Relaxed surfaces of CrGa3O6 (Amm2)

Miller indices refer to the conventional cell with roughly a = 6.0 Å, b = 6.0 Å, c = 23.7 Å. A slab's termination, or an adsorbate's site, needn't be the most stable one. Unless it was free, the lattice is the bulk crystal's, which may come from another functional.

A (001) slab (4 Cr, 12 Ga and 24 O atoms), relaxed in r2SCAN+U with the first 16 atoms held:
40
Lattice="5.9505 0 0 -0.0023 5.9529 0 0 0 24.2798" pbc="T T F"
Ga 2.975 0 10.288
Ga 2.974 2.976 10.317
Cr 5.948 1.532 11.058
Cr 0 4.421 11.058
O 1.351 0.003 11.217
O 1.324 2.976 11.158
O 4.624 2.977 11.158
O 4.597 5.95 11.217
O 2.975 1.315 13.118
O 0.003 1.362 13.073
O 2.974 4.638 13.118
O 5.945 4.591 13.073
Cr 4.43 0.002 13.229
Cr 1.519 5.951 13.229
Ga 2.974 2.976 13.925
Ga -0.001 2.976 14.029
O 1.694 0 7.123
O 4.257 0 7.123
O 1.691 2.976 7.127
O 4.258 2.977 7.127
Ga 2.975 1.489 7.374
Ga 2.974 4.463 7.374
Ga 0 0 7.961
Ga -0.001 2.976 7.977
O -0.001 1.482 9.057
O -0.002 4.47 9.057
O 2.975 1.487 9.268
O 2.972 4.466 9.268
O 1.503 2.977 15.012
O 4.445 2.975 15.012
O 4.471 -0.001 15.228
O 1.477 5.952 15.228
Ga 0 0 16.328
Ga 2.975 0 16.305
Ga 1.493 2.977 16.907
Ga 4.455 2.977 16.907
O -0.001 1.697 17.156
O 2.974 1.691 17.158
O -0.002 4.256 17.156
O 2.974 4.262 17.159

A (111) slab (12 Cr, 36 Ga and 72 O atoms), relaxed in r2SCAN+U with the first 42 atoms held:
120
Lattice="8.4187 0 0 -2.1055 12.047 0 0 0 26.74" pbc="T T F"
O -1.05 7.393 11.283
O 3.166 7.537 11.314
Ga 0.003 2.626 11.506
O 5.363 9.5 11.562
Cr -1.017 9.321 11.656
O 0.941 9.406 11.757
O -1.141 11.325 11.893
Cr 5.24 11.46 12.028
Ga 0.003 6.142 12.13
O 3.283 11.334 12.107
O 3.176 1.201 12.306
O 7.382 1.352 12.337
Ga 4.213 8.385 12.528
O 5.159 3.287 12.584
Ga 3.13 3.096 12.689
O 1.184 3.208 12.808
O 3.271 5.121 12.905
O 7.248 5.12 13.141
Ga 5.302 5.261 13.079
Ga 2.109 0.021 13.181
O 1.057 7.026 13.356
O 5.259 7.172 13.376
Ga 6.318 2.168 13.562
O -0.934 9.078 13.603
Cr 1.024 8.964 13.669
O 3.062 9.099 13.819
O 5.143 11.009 13.937
O 1.148 10.928 14.135
Cr 3.186 11.101 14.055
Ga 2.109 5.815 14.209
O 1.042 0.828 14.409
O 5.255 0.98 14.432
O 3.034 2.885 14.628
Ga 6.318 8.046 14.604
Ga 1.088 2.739 14.701
O 7.478 2.882 14.865
O 5.389 4.795 14.972
Ga 7.335 4.906 15.079
O 0.947 4.715 15.194
Ga 6.318 11.599 15.235
O 3.161 6.659 15.426
O -1.042 6.802 15.457
O 3.2 8.496 6.913
O 1.055 10.333 7.35
O 4.907 0.19 7.578
Cr 3.089 10.266 7.562
O 5.009 10.565 7.713
Cr 3.021 0.17 7.931
O 7.087 1.959 7.876
O 1.073 0.104 8.087
Ga 7.652 0.251 8.101
O 3.247 2.08 8.084
Ga 3.696 7.454 8.221
Ga 5.18 1.953 8.285
O 0.898 4.05 8.483
Ga 0.107 9.359 8.465
O 5.514 3.803 8.656
Ga 7.429 3.772 8.693
O -0.934 5.796 8.773
O 2.875 6.024 8.973
Ga 0.928 5.899 9.077
O 5.297 7.827 9.056
O 0.97 7.915 9.145
Ga 2.169 2.94 9.275
O 3.234 9.663 9.41
Cr 5.216 9.795 9.522
O -1.168 9.833 9.663
O 0.983 11.71 9.798
Ga 6.312 6.586 9.968
O 5.451 11.704 10.012
Cr -0.969 11.883 10.001
O 5.214 1.654 10.173
O 1.084 1.778 10.255
Ga 2.041 8.725 10.485
Ga 5.32 3.524 10.583
O 7.27 3.678 10.594
O 3.263 3.673 10.671
O 1.199 5.544 10.901
Ga 3.133 5.629 10.925
O 5.144 5.503 11.01
Ga 4.303 0.362 11.054
Ga 4.134 1.83 15.673
O 1.157 8.706 15.726
Cr 3.175 8.579 15.815
O 5.134 8.647 15.866
O 3.056 10.555 16.081
Ga 4.286 5.465 16.235
O -0.934 10.583 16.196
Cr 1.028 10.696 16.16
O 7.317 0.369 16.466
O 3.221 0.553 16.578
Ga 7.252 2.258 16.669
O 0.826 2.516 16.7
Ga 0.021 7.606 16.766
O 5.36 2.557 16.886
O 7.499 4.446 17.048
Ga 1.086 4.432 17.229
O 3.065 4.616 17.333
Ga 4.124 11.282 17.484
O 5.332 6.277 17.587
O 0.991 6.344 17.702
O 3.367 8.137 17.746
Cr 5.351 8.299 17.71
O -1.145 8.476 17.901
Cr -1.065 10.438 18.083
O 0.865 10.467 18.082
Ga 6.22 4.842 18.244
O 5.374 10.152 18.22
Ga 3.261 0.287 18.461
Ga 2.665 6.621 18.469
Ga 0.743 1.94 18.606
O 7.315 2.076 18.607
O 5.188 0.156 18.679
O 1.369 0.262 18.849
Ga 5.43 2.046 18.793
O 1.318 3.635 19.016
O 3.571 2.058 19.227
Ga 3.229 3.938 19.216
O 5.315 3.876 19.407
O 3.137 5.664 19.876

A (111) slab (12 Cr, 36 Ga and 72 O atoms), relaxed in r2SCAN+U with the first 43 atoms held:
120
Lattice="8.4187 0 0 -2.1055 12.047 0 0 0 26.7315" pbc="T T F"
O 5.25 1.563 11.283
O 1.044 1.715 11.305
O 7.241 3.62 11.502
Ga 2.107 8.78 11.478
Ga 5.295 3.474 11.575
O 3.267 3.617 11.739
O 1.178 5.53 11.846
Ga 3.123 5.641 11.953
Ga 4.213 0.286 12.109
O 5.155 5.45 12.068
O -1.05 7.393 12.3
O 3.166 7.537 12.331
Ga 0.003 2.626 12.523
O 5.363 9.5 12.579
Cr -1.017 9.321 12.673
O 0.941 9.406 12.774
O -1.141 11.325 12.91
Cr 5.24 11.46 13.045
Ga 0.003 6.142 13.147
O 3.283 11.334 13.124
O 3.176 1.201 13.323
O 7.382 1.352 13.354
Ga 4.213 8.385 13.545
O 5.159 3.287 13.601
Ga 3.13 3.096 13.706
O 1.184 3.208 13.825
O 3.271 5.121 13.922
Ga 5.302 5.261 14.096
Ga 2.109 0.021 14.198
O 7.248 5.12 14.158
O 1.057 7.026 14.373
O 5.259 7.172 14.393
Ga 6.318 2.168 14.579
O -0.934 9.078 14.62
Cr 1.024 8.964 14.686
O 3.062 9.099 14.836
O 5.143 11.009 14.954
Cr 3.186 11.101 15.072
Ga 2.109 5.815 15.226
O 1.148 10.928 15.152
O 1.042 0.828 15.426
O 5.255 0.98 15.449
Ga 6.318 8.046 15.621
O 1.115 2.599 6.912
O 3.123 4.614 7.406
Ga 1.106 4.319 7.581
O 7.567 4.497 7.659
O 5.24 6.423 7.784
O 3.369 8.229 7.949
O 1.196 6.174 8.036
Ga 7.089 6.227 8.014
O -1.176 8.117 8.062
Ga 0.475 1.547 8.156
Ga 3.185 6.404 8.182
Ga 5.287 8.235 8.304
O 1.124 10.28 8.512
Ga 4.088 3.667 8.553
Cr 3.092 10.02 8.675
O 5.055 10.064 8.673
O 3.028 11.987 8.83
Cr 3.226 0.095 9.004
O 1.248 0.155 8.971
O 7.33 1.948 9.011
O 3.21 2.152 9.125
Ga -0.091 9.085 9.223
O 0.94 3.902 9.523
Ga 7.373 3.835 9.553
O 5.445 3.898 9.668
O -0.969 5.86 9.895
Ga 6.308 0.76 9.979
O 2.994 5.775 9.991
Ga 1.04 6.057 10.006
O 5.282 7.895 10.203
O 1.027 7.965 10.206
Ga 2.155 2.87 10.477
Cr 5.219 9.777 10.594
O -1.156 9.855 10.637
O 3.245 9.887 10.57
O 0.908 11.789 10.843
Cr -1.038 11.836 10.922
O 5.363 11.739 11.015
Ga 6.218 6.638 11.087
Ga 1.098 2.742 15.711
O 3.016 2.802 15.655
O 7.496 2.906 15.815
O 5.377 4.788 16.006
Ga 7.321 4.947 16.042
O 0.95 4.702 16.131
Ga 6.259 11.651 16.232
O 3.176 6.609 16.472
O -1.107 6.78 16.549
Cr 3.209 8.548 16.736
O 1.221 8.736 16.709
Ga 4.203 1.874 16.769
O 5.149 8.719 16.912
O 3.026 10.613 17.068
Cr 0.984 10.652 17.195
O -0.99 10.682 17.277
Ga 4.242 5.325 17.435
O 7.35 0.491 17.55
O 3.154 0.58 17.642
Ga 7.188 2.535 17.682
O 0.764 2.47 17.802
O 5.409 2.526 17.963
O 7.626 4.5 18.044
Ga 1.175 4.744 18.063
Ga 4.297 11.157 18.245
O 2.919 4.376 18.268
Ga 7.192 6.47 18.412
Ga 1.602 0.996 18.508
O 5.316 6.29 18.61
Ga 1.276 8.161 18.611
O 3.114 8.254 18.645
O 0.652 6.455 18.828
Cr 5.062 8.217 18.78
O 0.752 9.887 19.014
Cr -1.173 10.184 19.141
O 6.944 8.22 19.15
O 5.208 10.116 19.337
O -1.073 11.972 19.758
